Relaxed structures: C2/c GdNbO4(010) on R-3m Sb2Te3(0001)

3 cells of GdNbO4(010) on 5 of Sb2Te3(0001), with [102] along [10-10]; the film is strained by +1.8% and −3.9% in the plane and +1.2% along its normal. The learned potential PET-MAD placed the film on the substrate, for up to three pairs of terminations. DFT then relaxed up to 6 Å on each side of the interface, with the rest of the substrate held and the rest of the film rigid, and the same atoms of each slab alone.

The interface (24 Gd, 24 Nb, 96 O, 30 Sb and 45 Te atoms), relaxed in r2SCAN+rVV10:
219
Lattice="0 7.4168 0 -10.7052 -3.7084 0 0 0 67.2" pbc="T T F"
Te -8.559 0 7.666
Te -4.277 0 7.666
Te -10.701 3.709 7.666
Te -6.418 3.709 7.666
Te -2.136 3.709 7.666
Sb -8.56 -2.469 9.357
Sb -10.701 1.239 9.357
Sb -6.419 1.239 9.357
Sb -2.137 1.239 9.357
Sb -4.278 4.948 9.357
Te -10.703 -1.234 11.329
Te -6.421 -1.234 11.329
Te -8.562 2.474 11.329
Te -4.28 2.474 11.329
Te -2.139 6.183 11.329
Sb -8.564 0 13.297
Sb -4.282 0 13.297
Sb 0 0 13.297
Sb -6.423 3.708 13.297
Sb -2.141 3.708 13.297
Te -8.564 -2.472 14.998
Te -6.423 1.236 14.998
Te -2.141 1.236 14.998
Te -4.282 4.944 14.998
Te 0 4.944 14.998
Te -6.423 -1.236 18.027
Te -8.564 2.472 18.027
Te -4.282 2.472 18.027
Te 0 2.472 18.027
Te -2.141 6.181 18.027
Sb -8.564 0 19.728
Sb -4.282 0 19.728
Sb 0 0 19.728
Sb -6.423 3.708 19.728
Sb -2.141 3.708 19.728
Te -8.564 -2.472 21.702
Te -6.423 1.236 21.702
Te -2.141 1.236 21.702
Te -4.282 4.944 21.702
Te 0 4.944 21.702
Sb -6.423 -1.236 23.675
Sb -8.564 2.472 23.675
Sb -4.282 2.472 23.675
Sb 0 2.472 23.675
Sb -2.141 6.181 23.675
Te -8.564 0 25.377
Te -4.282 0 25.377
Te 0 0 25.377
Te -6.423 3.708 25.377
Te -2.141 3.708 25.377
Te -8.564 -2.472 28.405
Te -6.423 1.236 28.405
Te -2.141 1.236 28.405
Te -4.282 4.944 28.405
Te 0 4.944 28.405
Sb -6.423 -1.236 30.107
Sb -8.564 2.472 30.107
Sb -4.282 2.472 30.107
Sb 0 2.472 30.107
Sb -2.141 6.181 30.107
Te -8.558 -0.036 32.103
Te -4.287 -0.008 32.056
Te -0.005 0.002 32.107
Te -6.412 3.703 32.114
Te -2.141 3.705 32.053
Sb -8.566 -2.492 34.038
Sb -2.114 1.19 34.031
Sb -4.305 4.897 34.045
Sb -6.417 1.203 34.139
Sb -0.004 4.914 34.12
Te -6.401 -1.282 35.746
Te -0.025 2.432 35.722
Te -8.572 2.371 35.791
Te -4.321 2.498 35.777
Te -2.08 6.21 35.765
O -10.045 -3.117 38.308
O -10.666 0.546 38.317
O -3.535 0.485 38.303
O -6.475 0.686 38.312
O -7.106 4.159 38.309
O -2.903 4.337 38.31
Gd -1.439 0.544 39.219
Gd -8.568 0.59 39.224
Gd -5.006 4.253 39.214
Nb -5.004 0.565 39.383
Nb -8.573 4.263 39.387
Nb -1.435 4.274 39.39
O -8.436 -1.419 40.202
O -5.151 -1.166 40.205
O -4.861 2.282 40.239
O -1.56 2.542 40.216
O -8.702 2.552 40.258
O -1.316 5.991 40.252
O -10.505 -2.963 40.989
O -10.206 0.378 40.992
O -3.075 0.374 40.989
O -6.935 0.748 40.997
O -6.636 4.084 40.994
O -3.372 4.452 40.992
Nb -10.357 -1.293 41.868
Nb -6.789 2.417 41.88
Nb -3.213 6.12 41.872
Gd -6.785 -1.293 42.025
Gd -10.355 2.416 42.039
Gd -3.221 2.412 42.031
O -8.883 -1.576 42.956
O -4.69 -1.012 42.957
O -5.315 2.136 42.971
O -8.257 2.692 42.977
O -1.122 2.695 42.962
O -1.749 5.845 42.974
O -10.643 -3.464 43.834
O -7.075 0.245 43.834
O -10.067 0.876 43.834
O -2.93 0.876 43.834
O -3.507 3.953 43.834
O -6.499 4.584 43.834
Gd -5.003 0.56 44.768
Gd -8.571 4.268 44.768
Gd -1.434 4.268 44.768
Nb -8.571 0.56 44.898
Nb -1.434 0.56 44.898
Nb -5.003 4.268 44.898
O -4.795 -1.514 45.809
O -8.78 -1.076 45.809
O -8.363 2.195 45.809
O -1.227 2.195 45.809
O -5.212 2.632 45.809
O -1.643 6.341 45.809
O -10.146 -3.368 46.556
O -6.578 0.34 46.556
O -10.564 0.779 46.552
O -3.427 0.779 46.552
O -3.01 4.048 46.556
O -6.995 4.488 46.552
Nb -6.788 -1.295 47.467
Nb -10.356 2.413 47.467
Nb -3.22 2.413 47.467
Gd -10.356 -1.293 47.594
Gd -6.788 2.415 47.594
Gd -3.22 6.123 47.594
O -5.29 -1.612 48.528
O -8.286 -0.976 48.527
O -8.858 2.097 48.528
O -1.722 2.096 48.528
O -4.717 2.733 48.527
O -1.149 6.441 48.527
O -10.067 -2.832 49.408
O -10.643 0.245 49.408
O -3.507 0.245 49.408
O -6.499 0.876 49.408
O -7.075 3.953 49.408
O -2.93 4.585 49.408
Gd -8.571 0.56 50.343
Gd -1.434 0.56 50.343
Gd -5.003 4.269 50.343
Nb -5.003 0.56 50.472
Nb -8.571 4.268 50.472
Nb -1.434 4.268 50.472
O -8.363 -1.514 51.383
O -5.212 -1.076 51.383
O -4.795 2.195 51.383
O -8.78 2.632 51.383
O -1.643 2.632 51.383
O -1.227 5.903 51.383
O -10.564 -2.929 52.127
O -10.146 0.34 52.13
O -3.01 0.34 52.13
O -6.995 0.779 52.127
O -6.578 4.048 52.13
O -3.427 4.488 52.127
Nb -10.356 -1.295 53.042
Nb -6.788 2.413 53.042
Nb -3.22 6.122 53.042
Gd -6.788 -1.293 53.168
Gd -10.356 2.415 53.168
Gd -3.22 2.415 53.168
O -8.858 -1.612 54.102
O -4.717 -0.976 54.102
O -5.29 2.096 54.102
O -8.286 2.733 54.102
O -1.149 2.733 54.102
O -1.722 5.805 54.102
O -10.654 -3.447 54.95
O -7.085 0.262 54.95
O -10.059 0.86 54.951
O -2.923 0.86 54.951
O -3.517 3.97 54.95
O -6.491 4.569 54.951
Gd -5.004 0.561 55.883
Gd -8.572 4.27 55.883
Gd -1.435 4.27 55.883
Nb -8.572 0.56 56.02
Nb -1.436 0.56 56.02
Nb -5.004 4.269 56.02
O -4.831 -1.476 56.89
O -8.753 -1.111 56.889
O -8.399 2.232 56.89
O -1.262 2.232 56.89
O -5.185 2.597 56.889
O -1.617 6.306 56.889
O -10.22 -3.296 57.682
O -6.652 0.412 57.682
O -10.503 0.714 57.685
O -3.367 0.714 57.685
O -3.083 4.12 57.682
O -6.935 4.423 57.685
Gd -10.364 -1.291 58.602
Nb -6.794 -1.291 58.56
Nb -10.362 2.417 58.56
Gd -6.795 2.417 58.602
Nb -3.225 2.417 58.56
Gd -3.227 6.125 58.602
O -5.28 -1.356 59.587
O -8.309 -1.224 59.585
O -8.849 2.352 59.587
O -1.712 2.352 59.587
O -4.741 2.484 59.585
O -1.172 6.193 59.585

The strained slab of C2/c GdNbO4(010) alone (24 Gd, 24 Nb and 96 O atoms), relaxed in r2SCAN+rVV10:
144
Lattice="0 7.4168 0 -10.7052 -3.7084 0 0 0 34.56" pbc="T T F"
O -10.053 -3.089 6.606
O -10.653 0.479 6.606
O -3.516 0.479 6.606
O -6.484 0.619 6.606
O -7.084 4.187 6.606
O -2.916 4.327 6.606
Gd -8.568 0.548 7.553
Gd -1.432 0.548 7.553
Gd -5 4.256 7.553
Nb -5 0.548 7.663
Nb -8.568 4.257 7.663
Nb -1.432 4.257 7.663
O -8.432 -1.45 8.533
O -5.136 -1.162 8.531
O -4.864 2.258 8.533
O -8.704 2.546 8.531
O -1.567 2.546 8.531
O -1.296 5.967 8.533
O -10.516 -2.973 9.311
O -10.188 0.361 9.311
O -3.051 0.361 9.311
O -6.948 0.735 9.311
O -6.62 4.069 9.311
O -3.38 4.443 9.311
Nb -10.351 -1.306 10.189
Nb -6.783 2.402 10.189
Nb -3.214 6.11 10.189
Gd -6.783 -1.306 10.34
Gd -10.351 2.402 10.34
Gd -3.215 2.402 10.34
O -8.878 -1.587 11.279
O -4.687 -1.025 11.279
O -5.31 2.122 11.279
O -8.256 2.683 11.279
O -1.119 2.683 11.279
O -1.741 5.83 11.279
O -10.639 -3.476 12.146
O -7.071 0.232 12.146
O -10.063 0.864 12.146
O -2.926 0.864 12.146
O -3.502 3.941 12.146
O -6.495 4.572 12.146
Gd -4.998 0.548 13.081
Gd -8.567 4.256 13.081
Gd -1.43 4.256 13.081
Nb -8.567 0.547 13.21
Nb -1.43 0.547 13.21
Nb -4.999 4.256 13.21
O -4.791 -1.526 14.121
O -8.776 -1.088 14.121
O -8.359 2.182 14.121
O -1.222 2.182 14.121
O -5.208 2.62 14.121
O -1.639 6.328 14.121
O -10.142 -3.381 14.868
O -6.574 0.327 14.868
O -10.559 0.767 14.865
O -3.423 0.767 14.865
O -3.006 4.036 14.868
O -6.991 4.475 14.865
Nb -6.784 -1.307 15.78
Nb -10.352 2.401 15.78
Nb -3.215 2.401 15.78
Gd -10.352 -1.306 15.906
Gd -6.784 2.402 15.906
Gd -3.216 6.111 15.906
O -5.286 -1.624 16.84
O -8.281 -0.988 16.84
O -8.854 2.084 16.84
O -1.718 2.084 16.84
O -4.713 2.72 16.84
O -1.145 6.428 16.84
O -10.063 -2.845 17.72
O -10.639 0.232 17.721
O -3.502 0.232 17.721
O -6.495 0.864 17.72
O -7.071 3.941 17.721
O -2.926 4.572 17.72
Gd -8.567 0.548 18.655
Gd -1.43 0.548 18.655
Gd -4.998 4.256 18.655
Nb -4.999 0.547 18.785
Nb -8.567 4.256 18.785
Nb -1.43 4.256 18.785
O -8.359 -1.526 19.695
O -5.208 -1.088 19.696
O -4.791 2.182 19.695
O -8.776 2.62 19.696
O -1.639 2.62 19.696
O -1.222 5.891 19.695
O -10.559 -2.942 20.439
O -10.142 0.327 20.443
O -3.006 0.327 20.443
O -6.991 0.767 20.439
O -6.574 4.036 20.443
O -3.423 4.475 20.439
Nb -10.352 -1.307 21.354
Nb -6.784 2.401 21.354
Nb -3.215 6.109 21.354
Gd -6.784 -1.306 21.481
Gd -10.352 2.402 21.481
Gd -3.216 2.402 21.481
O -8.854 -1.624 22.415
O -4.713 -0.988 22.414
O -5.286 2.084 22.415
O -8.281 2.72 22.414
O -1.145 2.72 22.414
O -1.718 5.792 22.415
O -10.65 -3.459 23.263
O -7.081 0.249 23.263
O -10.055 0.848 23.264
O -2.919 0.848 23.264
O -3.513 3.958 23.263
O -6.487 4.556 23.264
Gd -5 0.549 24.195
Gd -8.568 4.257 24.195
Gd -1.431 4.257 24.195
Nb -8.568 0.548 24.332
Nb -1.431 0.548 24.332
Nb -5 4.256 24.332
O -4.827 -1.489 25.203
O -8.749 -1.124 25.201
O -8.395 2.22 25.203
O -1.258 2.22 25.203
O -5.181 2.585 25.201
O -1.612 6.293 25.201
O -10.216 -3.309 25.995
O -6.647 0.4 25.995
O -10.499 0.702 25.997
O -3.363 0.702 25.997
O -3.079 4.108 25.995
O -6.931 4.41 25.997
Gd -10.36 -1.304 26.914
Nb -6.79 -1.304 26.873
Nb -10.358 2.405 26.873
Gd -6.791 2.405 26.914
Nb -3.221 2.405 26.873
Gd -3.223 6.113 26.914
O -5.276 -1.369 27.9
O -8.305 -1.237 27.897
O -8.845 2.34 27.9
O -1.708 2.34 27.9
O -4.737 2.472 27.897
O -1.168 6.18 27.897
